Relaxed crystal structures

Cs2SbBr5 (I4mm), relaxed in r2SCAN+rVV10:
{"group": "I4mm", "cell": {"a": 8.025, "c": 9.72}, "sites": [["Cs", "4b", 0, 0.5, 0], ["Sb", "2a", 0, 0, 0.2574], ["Br", "2a", 0, 0, 0.9971], ["Br", "8c", 0.2459, 0.2459, 0.2488]]}

Sc3SbS6 (R3), relaxed in r2SCAN+rVV10:
{"group": "R3", "cell": {"a": 6.56, "c": 17.628}, "sites": [["Sb", "3a", 0, 0, 0.358], ["Sc", "3a", 0, 0, 0.1614], ["Sc", "3a", 0, 0, 0.6593], ["Sc", "3a", 0, 0, 0.8546], ["S", "9b", 0.3102, -0.0063, 0.2544], ["S", "9b", 0.6891, -0.0257, 0.7564]]}

Mg7Si2Sb2 (Cmm2), relaxed in r2SCAN+rVV10:
{"group": "Cmm2", "cell": {"a": 9.302, "b": 8.916, "c": 6.508}, "sites": [["Mg", "2a", 0, 0, 0.3994], ["Mg", "2b", 0, 0.5, -0.0007], ["Mg", "2b", 0, 0.5, 0.487], ["Mg", "4c", 0.25, 0.25, 0.0067], ["Mg", "4c", 0.25, 0.25, 0.4779], ["Si", "4d", 0.2651, 0, 0.243], ["Sb", "4e", 0, 0.2319, 0.7408]]}

Sc3SbSe6 (C2/m), relaxed in r2SCAN+rVV10:
{"group": "C2/m", "cell": {"a": 6.688, "b": 11.581, "c": 6.941, "beta": 109.07}, "sites": [["Sb", "2b", 0, 0.5, 0], ["Sc", "2c", 0, 0, 0.5], ["Sc", "4h", 0, 0.6637, 0.5], ["Se", "4i", 0.2552, 0, 0.2624], ["Se", "8j", 0.2534, 0.3342, 0.267]]}

Ca4SbPO (P4/nmm), relaxed in r2SCAN+rVV10:
{"group": "P4/nmm", "origin": 2, "cell": {"a": 4.565, "c": 15.732}, "sites": [["Ca", "4f", 0.75, 0.25, 0.2336], ["Ca", "2c", 0.25, 0.25, 0.0726], ["Ca", "2c", 0.25, 0.25, 0.4154], ["Sb", "2c", 0.25, 0.25, 0.6172], ["P", "2c", 0.25, 0.25, 0.8909], ["O", "2c", 0.25, 0.25, 0.2269]]}

Ca4SbPO (P4/nmm), relaxed in r2SCAN+rVV10:
{"group": "P4/nmm", "origin": 2, "cell": {"a": 4.706, "c": 15.36}, "sites": [["Ca", "4f", 0.75, 0.25, 0.2398], ["Ca", "2a", 0.75, 0.25, 0], ["Ca", "2c", 0.25, 0.25, 0.4097], ["Sb", "2c", 0.25, 0.25, 0.6175], ["P", "2c", 0.25, 0.25, 0.896], ["O", "2c", 0.25, 0.25, 0.2553]]}
